Relaxed point defects in Li2ZnSnS4 (Pmn21)

Each is one defect in a periodic cell, named by the atoms that it adds and removes. Nearby atoms may have rearranged, and its site needn't be the most stable one. Unless it was free, the lattice is the bulk crystal's, which may come from another functional.

Sn in place of one S atom (Li16S31Sn9Zn8, charge -1, atomic moments summing to 0.6 μB), loosely relaxed in r2SCAN+rVV10:
64
Lattice="7.6478 6.8975 -6.3664 7.6478 -6.8975 -6.3664 -7.6478 6.8975 -6.3664" pbc="T T T"
Li 5.719 5.819 -15.935
S 7.6 4.393 -15.298
S 5.876 8.188 -15.189
S 3.751 4.641 -15.036
Li 1.791 8.907 -13.029
Sn 7.645 4.49 -12.884
Li 1.801 1.114 -12.784
Li 13.271 1.104 -12.835
Li 5.775 8.081 -12.785
Li 5.569 1.138 -12.669
Zn 3.968 4.537 -12.732
Li 9.469 1.109 -12.487
S -0.141 2.239 -12.053
S 5.759 5.771 -12.076
S 11.398 2.313 -11.991
S 3.855 9.3 -12.015
S 7.511 2.305 -11.92
S 3.655 2.435 -11.924
S 0.331 7.951 -11.571
Sn 1.817 5.983 -11.214
Zn 0.075 2.452 -9.783
Li -1.844 5.817 -9.76
Li 1.828 -1.117 -9.681
Li 9.479 -1.131 -9.665
Sn 11.539 2.413 -9.606
Zn 7.65 2.525 -9.592
Li 5.849 5.77 -9.643
Sn 3.852 9.279 -9.608
Li 5.699 -1.127 -9.529
Sn 3.851 2.353 -9.509
Zn 0.054 9.002 -9.523
Sn -3.814 9.271 -9.526
S 0.315 4.766 -9.273
S 7.594 -2.341 -8.875
S 9.554 1.215 -8.878
S 5.773 8.064 -8.868
S 3.737 -2.283 -8.803
S 1.86 1.222 -8.798
S 5.833 1.194 -8.801
S 7.73 4.658 -8.837
S -3.692 4.631 -8.717
S -1.933 8.032 -8.687
S 4.044 4.558 -8.627
S 2.011 8.135 -8.542
Li 2.135 5.805 -8.165
Sn -0.189 4.419 -6.566
Zn 3.701 -2.448 -6.488
Sn 7.585 -2.343 -6.437
Li 1.994 1.146 -6.366
Li 5.862 0.987 -6.346
Sn 7.541 4.296 -6.313
Zn 3.921 4.534 -6.257
Zn -3.881 4.672 -6.339
S 1.859 5.612 -5.75
S 5.48 -1.277 -5.745
S 1.891 -1.209 -5.699
S -5.77 5.773 -5.677
S 3.981 2.33 -5.562
S -1.989 5.766 -5.556
S 5.663 5.829 -5.581
S 0.053 2.215 -5.524
Li 1.997 -1.149 -3.227
Zn 0.007 2.384 -3.221
S 1.885 1.173 -2.469

Sn in place of one Li atom (Li15S32Sn9Zn8, charge +3), loosely relaxed in r2SCAN+rVV10:
64
Lattice="7.6478 6.8975 -6.3664 7.6478 -6.8975 -6.3664 -7.6478 6.8975 -6.3664" pbc="T T T"
Li 5.738 5.774 -15.894
S 3.79 4.611 -15.106
S 7.628 4.557 -15.149
S 5.747 8.055 -15.136
Li 5.846 1.07 -12.789
Li 13.27 1.074 -12.793
Zn 3.831 4.642 -12.81
Sn 1.905 1.157 -12.713
Li 9.554 1.179 -12.724
Sn 7.647 4.549 -12.748
Li 1.922 8.035 -12.744
Li 5.707 8.04 -12.709
S 3.877 2.334 -11.968
S 11.49 2.366 -11.958
S 1.954 5.696 -11.953
S 5.679 5.71 -11.967
S 3.789 9.274 -11.954
S -0.06 2.303 -11.899
S 7.622 2.322 -11.88
S 0.038 9.231 -11.862
Li 5.731 -1.144 -9.556
Li 9.559 -1.079 -9.612
Zn 7.678 2.371 -9.562
Sn 11.458 2.364 -9.559
Li -1.894 5.732 -9.556
Li 5.707 5.762 -9.578
Sn -3.691 9.314 -9.607
Li 1.923 -1.195 -9.463
Li 1.903 5.766 -9.528
Zn 0.04 9.273 -9.516
Sn 3.794 9.263 -9.548
Zn -0.037 2.349 -9.38
Sn 3.851 2.342 -9.407
S 1.868 1.124 -8.865
S 7.679 -2.339 -8.832
S 5.806 1.155 -8.773
S 9.52 1.179 -8.776
S 0.011 4.542 -8.781
S 7.625 4.573 -8.804
S -1.854 8.042 -8.806
S 5.749 8.046 -8.8
S 1.873 8.057 -8.774
S 3.849 -2.302 -8.698
S -3.814 4.613 -8.712
S 3.817 4.591 -8.697
Sn 7.638 -2.232 -6.458
Zn 3.79 -2.362 -6.374
Li 1.89 1.098 -6.409
Zn -3.645 4.48 -6.433
Sn 0.036 4.542 -6.372
Zn 3.789 4.543 -6.351
Sn 7.51 4.494 -6.435
Li 5.765 1.132 -6.336
S 1.94 -1.154 -5.594
S 5.695 -1.192 -5.594
S 3.802 2.327 -5.614
S -5.704 5.743 -5.613
S -1.915 5.734 -5.591
S 5.671 5.734 -5.578
S 1.958 5.759 -5.626
S 0.017 2.291 -5.533
Li 1.918 -1.219 -3.209
Zn -0.171 2.414 -3.247
S 1.873 1.19 -2.415

Sn in place of one Zn atom (Li16S32Sn9Zn7, charge +2), loosely relaxed in r2SCAN+rVV10:
64
Lattice="7.6478 6.8975 -6.3664 7.6478 -6.8975 -6.3664 -7.6478 6.8975 -6.3664" pbc="T T T"
Li 5.739 5.662 -15.944
S 3.815 4.595 -15.081
S 7.65 4.552 -15.131
S 5.73 8.051 -15.144
Li 1.97 1.066 -12.779
Li 13.336 1.066 -12.778
Li 5.752 1.168 -12.751
Li 9.551 1.169 -12.751
Zn 3.848 4.536 -12.764
Sn 7.65 4.524 -12.726
Li 1.914 8.053 -12.708
Li 5.729 8.014 -12.642
S 0.004 2.313 -11.971
S 3.809 2.346 -11.979
S 11.495 2.345 -11.978
S 1.964 5.723 -11.98
S 5.699 5.713 -11.963
S 3.83 9.242 -11.969
S 7.651 2.295 -11.865
S 0.003 9.196 -11.881
Li 1.91 -1.224 -9.574
Li 5.719 -1.14 -9.577
Li 9.578 -1.14 -9.578
Sn 0.004 2.361 -9.566
Sn 3.945 2.417 -9.6
Sn 11.354 2.417 -9.601
Li -1.968 5.822 -9.589
Li 1.965 5.82 -9.588
Zn 0.003 9.271 -9.554
Sn 3.822 9.254 -9.564
Zn 7.653 2.359 -9.54
Li 5.741 5.761 -9.546
S 7.649 -2.352 -8.835
S 5.78 1.146 -8.765
S 9.523 1.144 -8.765
S 1.922 1.155 -8.779
S 7.648 4.539 -8.784
S 0.001 4.607 -8.77
S -1.871 8.077 -8.786
S 1.875 8.076 -8.785
S 5.775 8.066 -8.797
S 3.834 -2.302 -8.717
S -3.803 4.603 -8.692
S 3.805 4.604 -8.693
Sn 7.652 -2.239 -6.456
Zn 3.802 -2.364 -6.399
Sn 7.651 4.518 -6.385
Li 1.924 1.117 -6.276
Li 5.739 1.155 -6.341
Zn -3.84 4.523 -6.347
Zn 3.843 4.525 -6.348
Sn 0.005 4.571 -6.26
S 1.953 -1.183 -5.595
S 5.687 -1.175 -5.614
S 0.002 2.303 -5.551
S 3.823 2.345 -5.602
S -5.706 5.72 -5.597
S 5.71 5.719 -5.598
S -1.965 5.757 -5.626
S 1.967 5.758 -5.627
Li 1.907 -1.137 -3.178
Zn 0.002 2.328 -3.19
Sn 3.829 2.358 -3.198
S 1.876 1.168 -2.431

Zn in place of one Li atom (Li39S80Sn20Zn21, charge +1), relaxed in r2SCAN+rVV10:
160
Lattice="-15.2957 0 0 -7.6478 -6.8975 12.7329 -7.6478 13.795 6.3665" pbc="T T T"
Li -13.376 -1.153 3.183
Li -9.553 -1.157 3.186
Li -17.223 -1.15 3.189
Li -5.729 -1.146 3.183
Zn -15.302 2.342 3.231
Sn -11.478 2.333 3.216
Zn -7.634 2.371 3.188
Sn -3.831 2.363 3.178
Li -17.209 5.758 3.194
Li -13.385 5.755 3.194
Li -9.559 5.761 3.187
Li -5.735 5.767 3.186
S -13.428 1.137 3.943
S -17.177 1.158 3.934
S -9.517 1.156 3.931
S -5.773 1.162 3.945
S -15.294 4.535 3.938
S -17.174 8.069 3.946
S -13.42 8.061 3.94
S -9.521 8.07 3.948
S -5.775 8.078 3.944
S -19.122 4.593 4.034
S -11.473 4.575 4.02
S -7.647 4.553 3.95
Sn -15.283 11.432 6.349
Zn -19.07 11.457 6.343
Sn -7.685 11.473 6.325
Zn -19.117 -2.373 6.368
Sn -15.29 -2.357 6.351
Zn -11.468 -2.367 6.363
Sn -7.64 -2.366 6.355
Li -17.208 1.132 6.363
Li -13.389 1.133 6.378
Li -9.546 1.133 6.366
Li -5.737 1.138 6.366
Zn -19.124 4.534 6.373
Sn -15.3 4.536 6.353
Zn -11.465 4.528 6.376
Sn -7.644 4.542 6.357
Li -21.029 8.045 6.358
Li -13.384 8.033 6.36
Li -17.223 8.05 6.367
Li -9.528 8.053 6.369
Zn -11.487 11.423 6.357
S -17.244 -1.179 7.126
S -13.342 -1.174 7.125
S -9.588 -1.178 7.122
S -5.693 -1.175 7.124
S -19.119 2.344 7.132
S -11.466 2.336 7.128
S -20.995 5.739 7.123
S -17.244 5.734 7.118
S -13.347 5.723 7.112
S -9.594 5.736 7.116
S -11.462 9.24 7.125
S -19.139 9.29 7.131
S -17.225 12.637 7.136
S -13.345 12.627 7.13
S -9.615 12.641 7.134
S -20.996 12.719 7.09
S -15.3 2.304 7.21
S -7.644 2.309 7.213
S -15.297 9.202 7.21
S -7.613 9.263 7.216
Sn -19.077 -4.531 9.541
Zn -15.279 -4.537 9.538
Sn -11.483 -4.544 9.528
Zn -7.703 -4.53 9.542
Li -21.024 -1.124 9.531
Li -17.202 -1.127 9.543
Li -13.378 -1.138 9.545
Li -9.566 -1.132 9.539
Sn -19.118 2.355 9.537
Zn -15.294 2.358 9.55
Sn -11.469 2.352 9.538
Zn -7.646 2.361 9.549
Li -21.027 5.756 9.543
Li -17.21 5.754 9.541
Li -13.378 5.753 9.536
Li -9.564 5.754 9.54
Sn -11.472 9.247 9.529
Sn -19.119 9.259 9.537
Zn -15.296 9.251 9.545
Zn -22.945 9.269 9.561
S -15.296 -2.351 10.31
S -7.638 -2.347 10.302
S -21.066 1.165 10.313
S -17.171 1.169 10.314
S -13.418 1.166 10.309
S -9.521 1.166 10.312
S -15.292 4.549 10.31
S -22.943 4.55 10.309
S -21.069 8.066 10.297
S -17.174 8.062 10.305
S -13.419 8.058 10.302
S -9.519 8.064 10.303
S -15.289 11.438 10.319
S -22.944 11.461 10.312
S -19.121 -2.306 10.391
S -11.467 -2.314 10.392
S -19.119 4.587 10.392
S -11.472 4.585 10.393
S -19.118 11.491 10.392
S -11.475 11.473 10.403
Li -17.169 -5.785 12.718
Li -13.386 -5.758 12.736
Li -9.587 -5.777 12.713
Zn -21.037 -5.72 12.721
Zn -19.116 -2.361 12.711
Sn -15.287 -2.361 12.713
Zn -11.488 -2.373 12.724
Sn -22.933 -2.345 12.696
Li -21.03 1.133 12.732
Li -17.203 1.122 12.735
Li -13.387 1.143 12.727
Li -9.552 1.126 12.733
Sn -22.941 4.535 12.712
Zn -19.124 4.526 12.725
Sn -15.299 4.54 12.714
Zn -11.469 4.531 12.727
Li -24.852 8.028 12.723
Li -21.035 8.028 12.719
Li -17.198 8.031 12.726
Li -13.393 8.016 12.713
S -19.134 -4.598 13.49
S -11.462 -4.552 13.505
S -20.984 -1.196 13.502
S -17.254 -1.204 13.499
S -13.347 -1.166 13.495
S -9.588 -1.206 13.502
S -19.115 2.337 13.497
S -11.467 2.341 13.497
S -24.889 5.724 13.488
S -20.995 5.723 13.489
S -17.248 5.726 13.483
S -13.347 5.725 13.498
S -26.785 9.221 13.516
S -19.117 9.237 13.492
S -22.927 -4.625 13.566
S -15.303 -4.588 13.585
S -22.941 2.303 13.577
S -15.297 2.309 13.577
S -22.944 9.202 13.573
S -15.281 9.191 13.594
Sn -26.767 2.359 15.898
Zn -22.944 2.358 15.91
Sn -19.121 2.353 15.899
Zn -15.3 2.361 15.907
Li -24.849 5.747 15.898
Li -13.378 5.741 15.907
Li -21.027 5.755 15.906
Li -17.23 5.756 15.892
S -22.941 4.548 16.681
S -15.303 4.569 16.666
S -28.716 8.077 16.729
S -24.808 8.053 16.68
S -21.067 8.061 16.682
S -17.181 8.055 16.678
S -26.766 4.6 16.756
S -19.121 4.585 16.761

Li in place of one Zn atom (Li41S80Sn20Zn19, charge -1), relaxed in r2SCAN+rVV10:
160
Lattice="-15.2957 0 0 -7.6478 -6.8975 12.7329 -7.6478 13.795 6.3665" pbc="T T T"
Li -17.227 -1.123 3.178
Li -13.366 -1.123 3.178
Li -9.561 -1.128 3.185
Li -5.736 -1.128 3.186
Li -15.294 2.325 3.22
Sn -11.487 2.313 3.195
Sn -3.807 2.312 3.194
Zn -7.647 2.369 3.178
Li -17.208 5.727 3.183
Li -13.387 5.728 3.183
Li -9.574 5.75 3.176
Li -5.724 5.751 3.176
S -9.487 1.173 3.937
S -5.808 1.173 3.937
S -7.649 4.565 3.943
S -17.178 8.056 3.939
S -13.416 8.057 3.938
S -9.526 8.062 3.941
S -5.773 8.064 3.941
S -17.235 1.109 3.977
S -13.355 1.109 3.977
S -19.135 4.567 4.027
S -15.297 4.595 3.95
S -11.459 4.568 4.028
Sn -15.295 -2.347 6.348
Li -17.204 1.147 6.349
Li -13.384 1.147 6.349
Li -9.554 1.137 6.349
Li -5.74 1.137 6.349
Sn -7.649 4.54 6.346
Sn -15.297 4.571 6.304
Zn -19.11 -2.358 6.362
Zn -11.478 -2.357 6.36
Sn -7.647 -2.36 6.357
Zn -19.106 4.537 6.351
Zn -11.489 4.538 6.353
Li -21.035 8.031 6.363
Li -17.205 8.018 6.361
Li -13.385 8.018 6.36
Li -9.554 8.031 6.363
Zn -19.125 11.43 6.363
Sn -15.295 11.431 6.354
Zn -11.465 11.429 6.364
Sn -7.648 11.445 6.353
S -17.241 -1.17 7.139
S -13.348 -1.171 7.139
S -9.597 -1.171 7.126
S -5.696 -1.172 7.126
S -19.125 2.347 7.136
S -11.464 2.347 7.136
S -20.997 5.724 7.124
S -17.251 5.729 7.147
S -13.343 5.73 7.147
S -9.597 5.723 7.124
S -19.116 9.238 7.13
S -11.474 9.237 7.13
S -20.991 12.631 7.115
S -17.243 12.622 7.125
S -13.348 12.621 7.125
S -9.599 12.63 7.116
S -15.294 2.337 7.202
S -7.647 2.309 7.214
S -15.295 9.197 7.211
S -7.647 9.209 7.212
Sn -19.119 -4.538 9.537
Zn -15.297 -4.53 9.542
Sn -11.473 -4.538 9.537
Sn -19.12 2.361 9.533
Zn -15.294 2.372 9.517
Sn -11.471 2.361 9.534
Zn -7.648 2.359 9.547
Li -21.028 5.757 9.54
Li -17.212 5.753 9.547
Li -13.381 5.753 9.547
Li -9.565 5.756 9.54
Sn -19.116 9.244 9.535
Sn -11.478 9.244 9.536
Zn -22.947 9.263 9.55
Zn -15.299 9.252 9.55
Zn -7.648 -4.514 9.564
Li -21.024 -1.141 9.551
Li -17.214 -1.135 9.555
Li -13.379 -1.136 9.555
Li -9.569 -1.141 9.551
S -15.296 -2.344 10.312
S -7.649 -2.326 10.302
S -21.066 1.171 10.312
S -17.167 1.178 10.309
S -13.422 1.178 10.309
S -9.524 1.171 10.313
S -22.944 4.553 10.316
S -15.296 4.554 10.321
S -21.069 8.061 10.307
S -17.171 8.055 10.314
S -13.424 8.057 10.313
S -9.525 8.06 10.307
S -15.296 11.441 10.316
S -22.944 11.452 10.309
S -19.116 -2.313 10.409
S -11.477 -2.314 10.408
S -19.123 4.592 10.402
S -11.471 4.592 10.402
S -19.116 11.475 10.389
S -11.476 11.475 10.391
Li -17.203 -5.757 12.731
Li -13.386 -5.758 12.73
Li -21.044 -5.725 12.734
Li -9.544 -5.726 12.734
Sn -22.943 -2.409 12.724
Sn -15.295 -2.356 12.717
Li -21.037 1.124 12.731
Li -17.203 1.137 12.727
Li -13.387 1.137 12.727
Li -9.553 1.123 12.732
Sn -22.944 4.541 12.72
Zn -19.12 4.531 12.732
Sn -15.296 4.54 12.721
Zn -11.472 4.531 12.732
Li -24.849 8.04 12.728
Li -21.035 8.04 12.727
Li -17.204 8.038 12.733
Li -13.385 8.039 12.732
Zn -19.135 -2.377 12.758
Zn -11.457 -2.378 12.758
S -22.942 -4.605 13.549
S -19.102 -4.561 13.511
S -11.487 -4.562 13.511
S -21.003 -1.172 13.482
S -17.244 -1.166 13.488
S -13.347 -1.166 13.488
S -9.588 -1.173 13.482
S -19.121 2.343 13.495
S -11.469 2.343 13.495
S -24.892 5.731 13.493
S -20.996 5.732 13.493
S -17.246 5.729 13.495
S -13.346 5.729 13.495
S -26.763 9.246 13.497
S -19.121 9.246 13.497
S -15.294 -4.586 13.572
S -22.943 2.308 13.579
S -15.295 2.308 13.584
S -22.942 9.212 13.574
S -15.295 9.204 13.583
Zn -22.947 2.346 15.919
Sn -26.767 2.354 15.901
Sn -19.123 2.354 15.901
Zn -15.299 2.361 15.92
Li -24.858 5.759 15.914
Li -21.031 5.758 15.914
Li -17.212 5.76 15.914
Li -13.381 5.76 15.914
S -22.945 4.543 16.681
S -15.297 4.552 16.678
S -28.711 8.065 16.667
S -24.816 8.066 16.673
S -21.072 8.066 16.672
S -17.175 8.065 16.667
S -26.768 4.588 16.758
S -19.121 4.588 16.759
